Relaxed structures from a DFT study of Ni on Ru's site at the antiphase boundary on (110) in RuAl (Pm-3m)

They can include metastable forms and reference structures, such as a clean host or a free molecule. Learned potentials proposed many of the starting structures, and made any amorphous part.

A guest at one site (Al66NiRu65), relaxed in r2SCAN:
132
Lattice="0 8.4377 0 -8.9495 0 0 -1.4916 0.5593 23.3739" pbc="T T T"
Ru -8.94 1.814 0.948
Ru -5.957 1.813 0.947
Ru -2.973 1.813 0.948
Al -7.45 3.925 0.949
Al -4.466 3.924 0.945
Al -1.482 3.925 0.949
Ru -8.94 6.033 0.948
Al -7.451 8.143 0.948
Al -4.466 8.143 0.947
Al -1.481 8.143 0.948
Ru -5.957 6.032 0.951
Ru -2.973 6.033 0.95
Al -7.449 1.819 3.06
Al -4.465 1.818 3.058
Al -1.48 1.819 3.061
Ru -8.939 3.929 3.058
Ru -5.953 3.928 3.056
Ru -2.975 3.927 3.056
Al -7.45 6.036 3.067
Al -4.464 6.038 3.065
Al -1.48 6.036 3.066
Ru -8.938 8.145 3.058
Ru -5.956 8.146 3.055
Ru -2.973 8.146 3.056
Ru -8.939 1.822 5.171
Ru -5.954 1.821 5.162
Ru -2.975 1.821 5.163
Al -7.443 3.93 5.167
Al -4.465 3.931 5.177
Al -1.487 3.93 5.168
Ru -8.94 6.044 5.173
Ru -5.955 6.042 5.172
Ru -2.973 6.043 5.172
Al -7.447 8.148 5.172
Al -4.465 8.146 5.172
Al -1.483 8.149 5.172
Al -7.452 1.814 7.251
Al -4.466 1.811 7.254
Al -1.479 1.814 7.252
Ru -8.94 3.919 7.289
Ru -5.963 3.913 7.298
Ru -2.969 3.913 7.298
Al -7.447 6.033 7.267
Al -4.466 6.028 7.265
Al -1.485 6.032 7.268
Ru -8.941 8.149 7.309
Ru -5.959 8.148 7.297
Ru -2.973 8.148 7.296
Al -7.479 3.949 9.33
Al -1.45 3.947 9.33
Al -4.463 3.963 9.323
Al -7.445 8.175 9.334
Al -4.464 8.172 9.329
Al -1.483 8.175 9.335
Ni -8.936 1.799 9.41
Ru -5.974 1.843 9.476
Ru -2.955 1.842 9.475
Ru -5.957 6.047 9.48
Ru -2.97 6.047 9.481
Ru -8.939 6.054 9.479
Ru -7.462 2.351 11.529
Ru -1.479 2.352 11.53
Ru -4.472 2.355 11.564
Ru -7.461 6.592 11.575
Ru -4.472 6.579 11.572
Ru -1.484 6.592 11.576
Al -8.947 4.455 11.727
Al -5.969 4.456 11.723
Al -2.973 4.455 11.723
Al -8.946 8.701 11.731
Al -5.965 8.67 11.737
Al -2.976 8.672 11.736
Al -8.946 2.377 13.783
Al -5.972 2.376 13.774
Al -2.964 2.376 13.772
Ru -7.452 4.485 13.757
Ru -4.47 4.478 13.754
Ru -1.486 4.486 13.758
Al -8.944 6.597 13.791
Al -5.959 6.596 13.787
Al -2.98 6.596 13.788
Ru -7.455 8.704 13.771
Ru -4.468 8.71 13.767
Ru -1.484 8.703 13.772
Ru -7.453 2.37 15.88
Ru -4.47 2.369 15.875
Ru -1.488 2.37 15.881
Al -8.945 4.48 15.88
Al -5.961 4.479 15.878
Al -2.979 4.48 15.878
Ru -7.453 6.585 15.883
Ru -4.472 6.586 15.881
Ru -1.488 6.585 15.883
Al -8.945 8.699 15.888
Al -5.962 8.7 15.884
Al -2.979 8.699 15.885
Al -8.945 2.373 17.988
Al -5.961 2.372 17.986
Al -2.981 2.371 17.987
Ru -7.454 4.481 17.996
Ru -4.471 4.482 17.994
Ru -1.489 4.482 17.996
Al -8.945 6.591 17.988
Al -5.962 6.591 17.989
Al -2.98 6.592 17.988
Ru -7.454 8.702 17.998
Ru -4.472 8.701 17.997
Ru -1.487 8.702 17.998
Ru -7.453 2.377 20.101
Ru -4.47 2.377 20.102
Ru -1.487 2.377 20.102
Al -8.944 4.485 20.105
Al -5.961 4.485 20.105
Al -2.979 4.485 20.105
Ru -7.453 6.596 20.102
Ru -4.471 6.595 20.102
Ru -1.487 6.595 20.101
Al -8.944 8.704 20.106
Al -5.96 8.704 20.107
Al -2.979 8.704 20.105
Al -8.943 2.375 22.211
Al -5.959 2.375 22.212
Al -2.976 2.375 22.212
Ru -7.452 4.484 22.213
Ru -4.467 4.484 22.213
Ru -1.485 4.484 22.213
Al -8.943 6.593 22.212
Al -5.959 6.594 22.214
Al -2.977 6.593 22.212
Ru -7.452 8.703 22.213
Ru -4.468 8.703 22.213
Ru -1.485 8.702 22.213

A guest at one site (Al66NiRu65), relaxed in r2SCAN:
132
Lattice="0 8.4377 0 -8.9495 0 0 -1.4916 0.5593 23.3739" pbc="T T T"
Ru -8.94 1.816 0.95
Al -4.466 3.925 0.946
Al -7.453 8.144 0.948
Al -4.465 8.144 0.939
Al -1.478 8.144 0.947
Ru -5.957 1.814 0.951
Ru -2.973 1.815 0.951
Al -7.454 3.925 0.951
Al -1.477 3.925 0.952
Ru -8.94 6.032 0.951
Ru -5.957 6.033 0.953
Ru -2.973 6.032 0.953
Ru -5.95 8.146 3.046
Ru -2.977 8.146 3.046
Al -7.452 1.819 3.066
Al -4.464 1.821 3.065
Al -1.477 1.819 3.066
Ru -8.938 3.928 3.065
Ru -5.955 3.928 3.052
Ru -2.973 3.927 3.052
Al -7.453 6.036 3.069
Al -4.465 6.034 3.069
Al -1.476 6.036 3.069
Ru -8.938 8.146 3.059
Al -7.438 8.147 5.149
Al -1.491 8.147 5.148
Ru -8.939 1.796 5.19
Ru -5.959 1.818 5.167
Ru -2.969 1.817 5.167
Al -7.452 3.928 5.168
Al -4.465 3.927 5.163
Al -1.478 3.928 5.168
Ru -5.961 6.042 5.172
Ru -2.968 6.042 5.172
Ru -8.939 6.066 5.197
Al -4.465 8.145 5.166
Al -7.44 1.823 7.254
Al -4.466 1.804 7.255
Al -1.491 1.823 7.254
Ru -8.941 3.918 7.291
Ru -5.952 3.922 7.285
Ru -2.98 3.921 7.285
Al -7.447 6.02 7.263
Al -4.466 6.035 7.26
Al -1.485 6.019 7.263
Ni -8.94 8.148 7.269
Ru -5.993 8.138 7.282
Ru -2.937 8.137 7.282
Al -7.447 3.95 9.319
Al -1.48 3.949 9.321
Al -4.464 3.952 9.323
Al -7.453 8.166 9.318
Al -4.463 8.17 9.308
Al -1.474 8.165 9.32
Ru -8.937 1.79 9.439
Ru -5.958 1.823 9.468
Ru -2.968 1.823 9.469
Ru -8.936 6.069 9.452
Ru -5.96 6.054 9.474
Ru -2.966 6.053 9.475
Ru -7.461 2.361 11.556
Ru -4.473 2.357 11.563
Ru -1.486 2.362 11.558
Ru -7.453 6.578 11.572
Ru -4.472 6.572 11.57
Ru -1.492 6.579 11.573
Al -8.948 4.466 11.726
Al -5.964 4.452 11.73
Al -2.979 4.453 11.73
Al -8.947 8.673 11.726
Al -5.964 8.672 11.728
Al -2.979 8.673 11.729
Al -8.945 2.381 13.786
Al -5.965 2.38 13.785
Al -2.976 2.379 13.786
Ru -7.454 4.489 13.764
Ru -4.47 4.485 13.764
Ru -1.486 4.489 13.765
Al -8.945 6.599 13.791
Al -5.96 6.599 13.791
Al -2.979 6.599 13.792
Ru -7.454 8.707 13.763
Ru -4.47 8.708 13.762
Ru -1.486 8.707 13.765
Ru -7.454 2.372 15.884
Ru -4.472 2.371 15.883
Ru -1.488 2.371 15.885
Al -8.946 4.483 15.884
Al -5.962 4.483 15.882
Al -2.979 4.483 15.884
Ru -7.454 6.59 15.887
Ru -4.471 6.59 15.887
Ru -1.488 6.59 15.888
Al -8.944 8.702 15.884
Al -5.963 8.702 15.882
Al -2.979 8.702 15.883
Al -8.945 2.374 17.991
Al -5.962 2.374 17.991
Al -2.981 2.374 17.99
Ru -7.454 4.484 17.998
Ru -4.472 4.484 17.998
Ru -1.488 4.484 17.999
Al -8.945 6.593 17.993
Al -5.963 6.593 17.993
Al -2.98 6.593 17.993
Ru -7.454 8.703 17.998
Ru -4.472 8.703 17.997
Ru -1.488 8.703 17.998
Ru -7.453 2.378 20.105
Ru -4.47 2.378 20.104
Ru -1.487 2.378 20.103
Al -8.943 4.486 20.106
Al -5.961 4.486 20.108
Al -2.98 4.486 20.106
Ru -7.453 6.597 20.106
Ru -4.471 6.597 20.106
Ru -1.487 6.596 20.105
Al -8.944 8.705 20.105
Al -5.961 8.705 20.107
Al -2.979 8.705 20.105
Al -8.943 2.376 22.214
Al -5.959 2.375 22.215
Al -2.976 2.376 22.214
Ru -7.452 4.485 22.216
Ru -4.466 4.485 22.216
Ru -1.485 4.485 22.212
Al -8.943 6.594 22.216
Al -5.959 6.594 22.216
Al -2.976 6.594 22.216
Ru -7.453 8.704 22.213
Ru -4.465 8.703 22.213
Ru -1.484 8.703 22.211

A guest at one site (Al66NiRu65), relaxed in r2SCAN:
132
Lattice="0 8.4377 0 -8.9495 0 0 -1.4916 0.5593 23.3739" pbc="T T T"
Ru -5.954 1.813 0.948
Ru -2.977 1.813 0.949
Ru -5.958 6.032 0.946
Ru -2.973 6.032 0.947
Ru -8.94 1.814 0.955
Al -7.456 3.925 0.952
Al -4.466 3.926 0.951
Al -1.476 3.925 0.953
Ru -8.94 6.032 0.954
Al -7.456 8.142 0.954
Al -4.466 8.141 0.952
Al -1.476 8.142 0.954
Al -7.446 1.817 3.057
Al -4.465 1.818 3.07
Al -1.483 1.817 3.057
Ru -8.939 3.901 3.08
Ru -5.961 3.925 3.054
Ru -2.968 3.924 3.055
Al -7.456 6.036 3.061
Al -4.465 6.036 3.051
Al -1.474 6.036 3.061
Ru -5.961 8.147 3.055
Ru -2.968 8.147 3.056
Ru -8.939 8.171 3.081
Ni -8.94 1.82 5.171
Ru -5.994 1.819 5.165
Ru -2.935 1.819 5.165
Al -7.444 3.936 5.162
Al -4.465 3.912 5.162
Al -1.487 3.936 5.162
Ru -8.94 6.038 5.166
Ru -5.946 6.038 5.159
Ru -2.985 6.038 5.16
Al -7.445 8.136 5.164
Al -1.486 8.136 5.163
Al -4.465 8.158 5.162
Al -4.466 1.809 7.249
Al -7.451 6.03 7.249
Al -1.481 6.03 7.249
Al -7.442 1.81 7.263
Al -1.49 1.81 7.263
Ru -8.941 3.891 7.252
Ru -5.961 3.919 7.276
Ru -2.971 3.919 7.277
Al -4.466 6.028 7.26
Ru -5.961 8.141 7.277
Ru -2.971 8.141 7.277
Ru -8.941 8.171 7.253
Al -7.449 3.949 9.309
Al -1.479 3.949 9.31
Al -4.464 3.952 9.313
Al -7.452 8.168 9.308
Al -4.464 8.167 9.312
Al -1.476 8.167 9.308
Ru -8.939 1.83 9.467
Ru -5.953 1.828 9.476
Ru -2.975 1.828 9.476
Ru -8.937 6.041 9.458
Ru -5.958 6.046 9.474
Ru -2.969 6.046 9.474
Ru -7.454 2.358 11.569
Ru -4.472 2.359 11.573
Ru -1.489 2.358 11.57
Ru -7.458 6.578 11.567
Ru -4.472 6.577 11.569
Ru -1.488 6.579 11.567
Al -8.947 4.456 11.722
Al -5.963 4.455 11.728
Al -2.979 4.455 11.728
Al -8.947 8.676 11.729
Al -5.964 8.672 11.728
Al -2.979 8.673 11.729
Al -8.944 2.381 13.79
Al -5.962 2.381 13.79
Al -2.977 2.381 13.791
Ru -7.453 4.49 13.764
Ru -4.469 4.489 13.766
Ru -1.485 4.49 13.765
Al -8.945 6.6 13.79
Al -5.962 6.6 13.789
Al -2.977 6.6 13.79
Ru -7.453 8.708 13.766
Ru -4.47 8.707 13.766
Ru -1.486 8.708 13.767
Ru -7.453 2.373 15.887
Ru -4.471 2.373 15.887
Ru -1.487 2.372 15.888
Al -8.944 4.484 15.885
Al -5.962 4.484 15.884
Al -2.979 4.484 15.885
Ru -7.453 6.591 15.887
Ru -4.471 6.591 15.887
Ru -1.488 6.591 15.889
Al -8.944 8.703 15.885
Al -5.962 8.703 15.885
Al -2.979 8.703 15.885
Al -8.944 2.375 17.992
Al -5.962 2.375 17.994
Al -2.98 2.375 17.992
Ru -7.454 4.485 18
Ru -4.471 4.485 18
Ru -1.488 4.485 18
Al -8.944 6.594 17.993
Al -5.962 6.593 17.994
Al -2.981 6.594 17.993
Ru -7.454 8.703 18
Ru -4.471 8.704 18
Ru -1.488 8.704 18
Ru -7.454 2.378 20.106
Ru -4.469 2.378 20.106
Ru -1.487 2.378 20.104
Al -8.944 4.487 20.108
Al -5.96 4.486 20.109
Al -2.978 4.487 20.108
Ru -7.454 6.597 20.108
Ru -4.47 6.597 20.107
Ru -1.487 6.597 20.103
Al -8.943 8.705 20.109
Al -5.961 8.706 20.11
Al -2.978 8.705 20.109
Al -8.946 2.375 22.217
Al -5.959 2.375 22.212
Al -2.974 2.375 22.217
Ru -7.451 4.484 22.218
Ru -4.467 4.485 22.218
Ru -1.484 4.486 22.214
Al -8.947 6.594 22.217
Al -5.959 6.594 22.215
Al -2.972 6.594 22.217
Ru -7.452 8.704 22.218
Ru -4.467 8.703 22.219
Ru -1.485 8.702 22.215

A guest at one site (Al66NiRu65), relaxed in r2SCAN:
132
Lattice="0 8.4377 0 -8.9495 0 0 -1.4916 0.5593 23.3739" pbc="T T T"
Ni -8.94 1.812 0.943
Ru -5.99 1.812 0.946
Ru -2.939 1.812 0.946
Al -7.451 3.928 0.944
Al -4.466 3.911 0.944
Al -1.481 3.928 0.944
Ru -8.94 6.031 0.947
Ru -5.949 6.031 0.947
Ru -2.982 6.031 0.947
Al -7.45 8.137 0.944
Al -1.482 8.136 0.944
Al -4.466 8.154 0.944
Al -4.465 1.815 3.047
Ru -8.939 3.901 3.026
Ru -5.961 3.922 3.045
Ru -2.968 3.922 3.046
Ru -5.962 8.145 3.045
Ru -2.968 8.144 3.046
Ru -8.94 8.165 3.026
Al -7.45 1.815 3.057
Al -1.48 1.815 3.057
Al -7.455 6.033 3.055
Al -4.466 6.034 3.061
Al -1.475 6.033 3.055
Ru -8.94 1.818 5.153
Ru -5.954 1.817 5.159
Ru -2.976 1.818 5.159
Al -7.454 3.926 5.155
Al -4.466 3.926 5.156
Al -1.477 3.926 5.156
Ru -8.94 6.037 5.154
Ru -5.956 6.036 5.161
Ru -2.974 6.036 5.161
Al -7.454 8.143 5.156
Al -4.466 8.142 5.156
Al -1.477 8.142 5.157
Al -7.452 1.808 7.253
Al -4.467 1.808 7.256
Al -1.48 1.808 7.252
Ru -8.941 3.92 7.278
Ru -5.958 3.919 7.276
Ru -2.975 3.919 7.276
Al -7.453 6.027 7.252
Al -4.466 6.027 7.255
Al -1.479 6.027 7.252
Ru -8.942 8.136 7.279
Ru -5.958 8.138 7.276
Ru -2.975 8.138 7.276
Al -7.448 3.953 9.315
Al -4.465 3.952 9.314
Al -1.481 3.953 9.315
Al -7.448 8.171 9.314
Al -4.465 8.171 9.315
Al -1.481 8.171 9.315
Ru -8.94 1.83 9.476
Ru -5.956 1.83 9.474
Ru -2.972 1.829 9.474
Ru -8.938 6.049 9.477
Ru -5.955 6.049 9.474
Ru -2.972 6.048 9.473
Ru -7.454 2.362 11.574
Ru -4.472 2.362 11.572
Ru -1.488 2.362 11.573
Ru -7.455 6.581 11.574
Ru -4.473 6.581 11.572
Ru -1.489 6.581 11.574
Al -8.945 4.458 11.732
Al -5.962 4.458 11.732
Al -2.98 4.458 11.731
Al -8.945 8.677 11.732
Al -5.962 8.677 11.732
Al -2.98 8.677 11.732
Al -8.943 2.382 13.793
Al -5.96 2.382 13.794
Al -2.978 2.382 13.793
Ru -7.452 4.491 13.77
Ru -4.469 4.49 13.77
Ru -1.486 4.49 13.77
Al -8.943 6.601 13.793
Al -5.96 6.601 13.794
Al -2.979 6.601 13.792
Ru -7.452 8.709 13.77
Ru -4.469 8.709 13.77
Ru -1.486 8.709 13.77
Ru -7.454 2.374 15.89
Ru -4.469 2.374 15.89
Ru -1.487 2.374 15.89
Al -8.945 4.486 15.889
Al -5.961 4.485 15.889
Al -2.979 4.486 15.889
Ru -7.454 6.592 15.892
Ru -4.47 6.592 15.891
Ru -1.487 6.592 15.889
Al -8.944 8.704 15.889
Al -5.961 8.704 15.889
Al -2.979 8.704 15.889
Al -8.947 2.375 17.997
Al -5.961 2.375 17.992
Al -2.977 2.375 17.997
Ru -7.454 4.485 18.005
Ru -4.471 4.485 18.005
Ru -1.488 4.486 18.003
Al -8.949 6.594 17.997
Al -5.962 6.594 17.995
Al -2.975 6.594 17.997
Ru -7.454 8.704 18.005
Ru -4.471 8.704 18.005
Ru -1.487 8.703 18.003
Ru -7.45 2.378 20.105
Ru -4.473 2.378 20.105
Ru -1.486 2.378 20.111
Al -8.949 4.487 20.115
Al -5.961 4.488 20.115
Al -2.973 4.486 20.115
Ru -7.454 6.597 20.104
Ru -4.47 6.597 20.105
Ru -1.487 6.597 20.11
Al -8.949 8.704 20.114
Al -5.961 8.703 20.115
Al -2.973 8.705 20.114
Al -8.941 2.375 22.211
Al -5.96 2.374 22.222
Al -2.978 2.375 22.209
Ru -7.456 4.483 22.217
Ru -4.463 4.483 22.218
Ru -1.484 4.461 22.235
Al -8.949 6.593 22.215
Al -5.959 6.593 22.209
Al -2.97 6.593 22.215
Ru -7.456 8.703 22.217
Ru -4.463 8.704 22.217
Ru -1.485 8.725 22.235

A guest at one site (Al66NiRu65), relaxed in r2SCAN:
132
Lattice="0 8.4377 0 -8.9495 0 0 -1.4916 0.5593 23.3739" pbc="T T T"
Ru -8.935 1.811 0.942
Ru -5.957 1.789 0.92
Ru -2.978 1.81 0.941
Al -7.443 3.923 0.942
Al -4.472 3.922 0.941
Al -1.483 3.923 0.947
Ru -8.935 6.032 0.942
Ru -2.979 6.033 0.941
Ru -5.957 6.053 0.921
Al -7.45 8.142 0.945
Al -4.466 8.142 0.945
Al -1.483 8.142 0.934
Al -7.442 1.816 3.049
Al -4.471 1.816 3.049
Al -1.482 1.816 3.049
Ru -5.956 3.924 3.044
Ru -2.973 3.924 3.05
Al -7.443 6.033 3.049
Al -4.47 6.033 3.049
Al -1.482 6.032 3.049
Ru -5.956 8.142 3.043
Ru -2.97 8.142 3.049
Ru -8.939 3.923 3.051
Ru -8.942 8.143 3.05
Ru -8.939 1.816 5.156
Ru -5.957 1.817 5.158
Ru -2.974 1.817 5.156
Al -7.444 3.923 5.16
Al -4.47 3.923 5.159
Al -1.482 3.923 5.162
Ru -8.94 6.035 5.156
Ru -5.957 6.034 5.158
Ru -2.973 6.035 5.156
Al -7.446 8.142 5.16
Al -4.467 8.142 5.16
Al -1.483 8.142 5.164
Al -7.449 1.807 7.254
Al -4.466 1.807 7.254
Al -1.483 1.807 7.254
Ru -8.941 3.918 7.279
Ru -5.958 3.918 7.282
Ru -2.975 3.918 7.279
Al -7.449 6.026 7.254
Al -4.466 6.026 7.255
Al -1.484 6.026 7.254
Ru -8.94 8.137 7.28
Ru -5.958 8.137 7.281
Ru -2.976 8.137 7.279
Al -7.448 3.95 9.318
Al -4.463 3.951 9.318
Al -1.481 3.95 9.316
Al -7.448 8.169 9.318
Al -4.464 8.169 9.318
Al -1.482 8.169 9.316
Ru -8.939 1.827 9.475
Ru -5.955 1.827 9.476
Ru -2.972 1.828 9.476
Ru -8.939 6.046 9.475
Ru -5.956 6.046 9.476
Ru -2.972 6.047 9.476
Ru -7.454 2.363 11.574
Ru -4.471 2.363 11.575
Ru -1.489 2.362 11.574
Ru -7.455 6.582 11.574
Ru -4.472 6.583 11.575
Ru -1.489 6.581 11.574
Al -8.947 4.459 11.732
Al -5.962 4.46 11.731
Al -2.979 4.459 11.734
Al -8.946 8.678 11.732
Al -5.962 8.678 11.732
Al -2.979 8.678 11.734
Al -8.944 2.384 13.795
Al -5.961 2.384 13.796
Al -2.977 2.383 13.796
Ru -7.453 4.492 13.767
Ru -4.47 4.492 13.771
Ru -1.486 4.491 13.771
Al -8.944 6.602 13.796
Al -5.961 6.602 13.796
Al -2.977 6.603 13.796
Ru -7.452 8.71 13.769
Ru -4.47 8.71 13.77
Ru -1.485 8.71 13.77
Ru -7.454 2.375 15.892
Ru -4.471 2.374 15.894
Ru -1.487 2.375 15.894
Al -8.941 4.486 15.891
Al -5.966 4.486 15.89
Al -2.978 4.486 15.888
Ru -7.453 6.592 15.892
Ru -4.471 6.593 15.894
Ru -1.487 6.593 15.894
Al -8.943 8.705 15.89
Al -5.964 8.705 15.89
Al -2.978 8.705 15.886
Al -8.94 2.377 18.001
Al -5.967 2.377 18.001
Al -2.979 2.377 18.001
Ru -7.454 4.486 18.006
Ru -4.471 4.486 17.999
Ru -1.488 4.486 18
Al -8.939 6.594 18.001
Al -5.968 6.594 18.001
Al -2.979 6.593 18.001
Ru -7.454 8.705 18.007
Ru -4.468 8.704 17.999
Ru -1.491 8.705 18.001
Ru -7.453 2.356 20.129
Ru -4.475 2.377 20.108
Ru -1.482 2.377 20.109
Al -8.938 4.487 20.108
Al -5.967 4.487 20.108
Al -2.977 4.487 20.103
Ru -7.453 6.62 20.13
Ru -4.475 6.599 20.108
Ru -1.482 6.599 20.109
Al -8.945 8.705 20.105
Al -5.96 8.706 20.105
Al -2.978 8.706 20.116
Al -8.943 2.381 22.212
Al -5.959 2.381 22.212
Al -2.976 2.364 22.212
Ru -7.451 4.484 22.212
Ru -4.46 4.484 22.212
Ru -1.492 4.484 22.212
Al -8.943 6.588 22.212
Al -5.959 6.588 22.212
Al -2.976 6.605 22.212
Ni -7.451 8.703 22.212
Ru -4.501 8.703 22.212
Ru -1.451 8.703 22.212
